Relaxed structures: F-43m ZnS(110) on Cmc21 Cs2Se3(010)

6 cells of ZnS(110) on 2 of Cs2Se3(010), with [1-10] along [100]; the film is strained by +4.7% and +1.4% in the plane and −1.6% along its normal. The learned potential PET-MAD placed the film on the substrate, for up to three pairs of terminations. DFT then relaxed up to 6 Å on each side of the interface, with the rest of the substrate held and the rest of the film rigid, and the same atoms of each slab alone.

The interface (32 Cs, 60 S, 48 Se and 60 Zn atoms), relaxed in r2SCAN+rVV10:
200
Lattice="7.9551 0 0 0 16.3369 0 0 0 56" pbc="T T F"
Cs 3.972 2.495 7.641
Cs 7.951 8.022 7.561
Cs 3.972 10.664 7.641
Cs 7.951 16.19 7.561
Se 2.09 5.371 8.492
Se 5.864 5.358 8.499
Se 2.09 13.539 8.492
Se 5.864 13.526 8.499
Se 3.981 6.748 8.936
Se 3.981 14.916 8.936
Se 7.949 2.671 9.838
Se 7.949 10.84 9.838
Se 1.896 1.301 10.33
Se 6.048 1.302 10.326
Se 1.896 9.469 10.33
Se 6.048 9.47 10.326
Cs 0.003 6.379 11.242
Cs 0.003 14.548 11.242
Cs 3.975 4.153 11.446
Cs 3.975 12.322 11.446
Cs 3.978 0.026 13.167
Cs 3.978 8.195 13.167
Cs 0 2.303 13.412
Cs 0 10.471 13.412
Se 1.877 5.374 14.223
Se 6.078 5.374 14.223
Se 1.877 13.543 14.223
Se 6.078 13.543 14.223
Se 0 6.747 14.748
Se 0 14.915 14.748
Se 3.978 2.663 15.613
Se 3.978 10.831 15.613
Se 2.101 1.29 16.139
Se 5.854 1.29 16.139
Se 2.101 9.459 16.139
Se 5.854 9.459 16.139
Cs 3.978 6.387 16.949
Cs 3.978 14.555 16.949
Cs 0 4.11 17.195
Cs 0 12.279 17.195
Cs 0 0.026 18.91
Cs 0 8.195 18.91
Cs 3.978 2.303 19.155
Cs 3.978 10.471 19.155
Se 2.101 5.374 19.966
Se 5.854 5.374 19.966
Se 2.101 13.543 19.966
Se 5.854 13.543 19.966
Se 3.978 6.747 20.491
Se 3.978 14.915 20.491
Se 0 2.663 21.356
Se 0 10.831 21.356
Se 1.877 1.29 21.881
Se 6.078 1.29 21.881
Se 1.877 9.459 21.881
Se 6.078 9.459 21.881
Cs 0 6.387 22.692
Cs 0 14.555 22.692
Cs 3.978 4.11 22.938
Cs 3.978 12.279 22.938
Cs 3.994 0.093 24.69
Cs 3.988 8.248 24.716
Cs 7.952 2.252 24.91
Cs 7.947 10.437 24.903
Se 1.902 13.601 25.651
Se 6.086 13.587 25.681
Se 1.91 5.326 25.77
Se 6.087 5.33 25.758
Se 0.015 14.98 26.168
Se 0.022 6.695 26.284
Se 3.971 10.849 27.197
Se 3.948 2.479 27.38
Se 2.059 1.058 27.683
Se 5.859 1.097 27.713
Se 2.095 9.473 27.698
Se 5.874 9.544 27.776
Cs 4.032 6.588 28.373
Cs 0.076 12.288 28.372
Cs 3.999 14.47 28.471
Cs 0.031 3.85 28.604
S 2.221 1.854 31.433
S 6.231 1.853 31.448
S 2.208 12.643 31.449
S 2.228 7.169 31.495
S 6.187 7.167 31.472
S 6.192 12.648 31.464
Zn 0.252 0.797 31.893
Zn 4.224 0.851 31.861
Zn 4.201 11.591 31.883
Zn 0.227 6.213 32.039
Zn 0.225 11.616 31.984
Zn 4.211 6.184 32.089
Zn 2.226 8.568 33.343
Zn 6.188 8.562 33.33
Zn 2.23 14.042 33.317
Zn 6.188 14.048 33.325
S 4.21 15.368 33.336
Zn 2.224 3.101 33.368
Zn 6.218 3.103 33.38
S 0.228 9.857 33.429
S 4.208 9.871 33.402
S 0.235 15.343 33.363
S 0.241 4.42 33.456
S 4.219 4.394 33.482
S 2.224 12.628 35.245
S 6.197 12.628 35.248
Zn 0.235 0.393 35.284
Zn 4.209 0.393 35.278
S 2.221 1.702 35.282
S 6.202 1.699 35.286
Zn 0.235 5.861 35.315
Zn 4.213 5.862 35.321
S 2.225 7.173 35.272
S 6.2 7.174 35.267
Zn 0.233 11.311 35.305
Zn 4.211 11.303 35.292
Zn 2.224 3.118 37.145
Zn 6.201 3.118 37.145
S 0.234 4.429 37.144
S 4.211 4.429 37.144
Zn 2.224 8.563 37.145
Zn 6.201 8.563 37.145
S 0.234 9.874 37.144
S 4.211 9.874 37.144
Zn 2.224 14.009 37.145
Zn 6.201 14.009 37.145
S 0.234 15.32 37.144
S 4.211 15.32 37.144
Zn 0.235 0.395 39.012
Zn 4.212 0.395 39.012
S 2.222 1.706 39.012
S 6.2 1.706 39.012
Zn 0.235 5.841 39.012
Zn 4.212 5.841 39.012
S 2.222 7.152 39.012
S 6.2 7.152 39.012
Zn 0.235 11.286 39.012
Zn 4.212 11.286 39.012
S 2.222 12.597 39.012
S 6.2 12.597 39.012
Zn 2.224 3.118 40.88
Zn 6.201 3.118 40.88
S 0.234 4.429 40.88
S 4.211 4.429 40.88
Zn 2.224 8.563 40.88
Zn 6.201 8.563 40.88
S 0.234 9.874 40.88
S 4.211 9.874 40.88
Zn 2.224 14.009 40.88
Zn 6.201 14.009 40.88
S 0.234 15.32 40.88
S 4.211 15.32 40.88
Zn 0.235 0.395 42.748
Zn 4.212 0.395 42.748
S 2.222 1.706 42.747
S 6.2 1.706 42.747
Zn 0.235 5.841 42.748
Zn 4.212 5.841 42.748
S 2.222 7.152 42.747
S 6.2 7.152 42.747
Zn 0.235 11.286 42.748
Zn 4.212 11.286 42.748
S 2.222 12.597 42.747
S 6.2 12.597 42.747
Zn 2.224 3.122 44.595
Zn 6.201 3.122 44.595
S 0.234 4.443 44.629
S 4.211 4.443 44.629
Zn 2.224 8.568 44.595
Zn 6.201 8.568 44.595
S 0.234 9.888 44.629
S 4.211 9.888 44.629
Zn 2.224 14.013 44.595
Zn 6.201 14.013 44.595
S 0.234 15.334 44.629
S 4.211 15.334 44.629
Zn 0.235 0.404 46.545
Zn 4.213 0.404 46.545
S 2.222 1.708 46.485
S 6.2 1.708 46.485
Zn 0.235 5.849 46.545
Zn 4.213 5.849 46.545
S 2.222 7.153 46.485
S 6.2 7.153 46.485
Zn 0.235 11.295 46.545
Zn 4.213 11.295 46.545
S 2.222 12.599 46.485
S 6.2 12.599 46.485
Zn 2.219 3.504 47.907
Zn 6.197 3.504 47.907
Zn 2.219 8.95 47.907
Zn 6.197 8.95 47.907
Zn 2.219 14.396 47.907
Zn 6.197 14.396 47.907
S 0.232 4.499 48.424
S 4.209 4.499 48.424
S 0.232 9.945 48.424
S 4.209 9.945 48.424
S 0.232 15.39 48.424
S 4.209 15.39 48.424

The strained slab of F-43m ZnS(110) alone (60 S and 60 Zn atoms), relaxed in r2SCAN+rVV10:
120
Lattice="7.9551 0 0 0 16.3369 0 0 0 30.24" pbc="T T F"
S 2.226 1.765 6.641
S 6.203 1.766 6.641
S 2.225 7.212 6.641
S 6.203 7.213 6.64
S 2.225 12.657 6.642
S 6.203 12.658 6.64
Zn 0.235 0.776 7.163
Zn 4.213 0.776 7.164
Zn 0.234 6.223 7.162
Zn 4.213 6.222 7.16
Zn 0.235 11.668 7.163
Zn 4.213 11.668 7.162
Zn 2.227 3.116 8.519
Zn 6.205 3.118 8.519
Zn 2.228 8.562 8.519
Zn 6.204 8.563 8.519
Zn 2.227 14.009 8.52
Zn 6.205 14.009 8.519
S 0.238 4.424 8.59
S 4.214 4.423 8.588
S 0.238 9.868 8.59
S 4.215 9.869 8.59
S 0.237 15.314 8.59
S 4.215 15.314 8.591
S 2.226 1.714 10.441
S 6.204 1.715 10.44
S 2.227 7.159 10.44
S 6.203 7.16 10.44
S 2.226 12.605 10.439
S 6.203 12.605 10.44
Zn 0.237 0.396 10.474
Zn 4.216 0.397 10.475
Zn 0.237 5.843 10.475
Zn 4.215 5.841 10.474
Zn 0.238 11.287 10.475
Zn 4.215 11.287 10.474
Zn 2.226 3.107 12.32
Zn 6.203 3.107 12.32
S 0.236 4.418 12.319
S 4.213 4.418 12.319
Zn 2.226 8.552 12.32
Zn 6.203 8.552 12.32
S 0.236 9.863 12.319
S 4.213 9.863 12.319
Zn 2.226 13.998 12.32
Zn 6.203 13.998 12.32
S 0.236 15.309 12.319
S 4.213 15.309 12.319
Zn 0.237 0.384 14.188
Zn 4.215 0.384 14.188
S 2.225 1.695 14.187
S 6.202 1.695 14.187
Zn 0.237 5.829 14.188
Zn 4.215 5.829 14.188
S 2.225 7.14 14.187
S 6.202 7.14 14.187
Zn 0.237 11.275 14.188
Zn 4.215 11.275 14.188
S 2.225 12.586 14.187
S 6.202 12.586 14.187
Zn 2.226 3.107 16.055
Zn 6.203 3.107 16.055
S 0.236 4.418 16.055
S 4.213 4.418 16.055
Zn 2.226 8.552 16.055
Zn 6.203 8.552 16.055
S 0.236 9.863 16.055
S 4.213 9.863 16.055
Zn 2.226 13.998 16.055
Zn 6.203 13.998 16.055
S 0.236 15.309 16.055
S 4.213 15.309 16.055
Zn 0.237 0.384 17.923
Zn 4.215 0.384 17.923
S 2.225 1.695 17.923
S 6.202 1.695 17.923
Zn 0.237 5.829 17.923
Zn 4.215 5.829 17.923
S 2.225 7.14 17.923
S 6.202 7.14 17.923
Zn 0.237 11.275 17.923
Zn 4.215 11.275 17.923
S 2.225 12.586 17.923
S 6.202 12.586 17.923
Zn 2.226 3.111 19.77
Zn 6.204 3.111 19.77
S 0.236 4.431 19.804
S 4.214 4.431 19.804
Zn 2.226 8.556 19.77
Zn 6.204 8.556 19.77
S 0.236 9.877 19.804
S 4.214 9.877 19.804
Zn 2.226 14.002 19.77
Zn 6.204 14.002 19.77
S 0.236 15.323 19.804
S 4.214 15.323 19.804
Zn 0.237 0.392 21.721
Zn 4.215 0.392 21.721
S 2.224 1.696 21.66
S 6.202 1.696 21.66
Zn 0.237 5.838 21.721
Zn 4.215 5.838 21.721
S 2.224 7.142 21.66
S 6.202 7.142 21.66
Zn 0.237 11.284 21.721
Zn 4.215 11.284 21.721
S 2.224 12.588 21.66
S 6.202 12.588 21.66
Zn 2.221 3.493 23.083
Zn 6.199 3.493 23.083
Zn 2.221 8.939 23.083
Zn 6.199 8.939 23.083
Zn 2.221 14.384 23.083
Zn 6.199 14.384 23.083
S 0.234 4.488 23.6
S 4.211 4.488 23.6
S 0.234 9.934 23.6
S 4.211 9.934 23.6
S 0.234 15.379 23.6
S 4.211 15.379 23.6
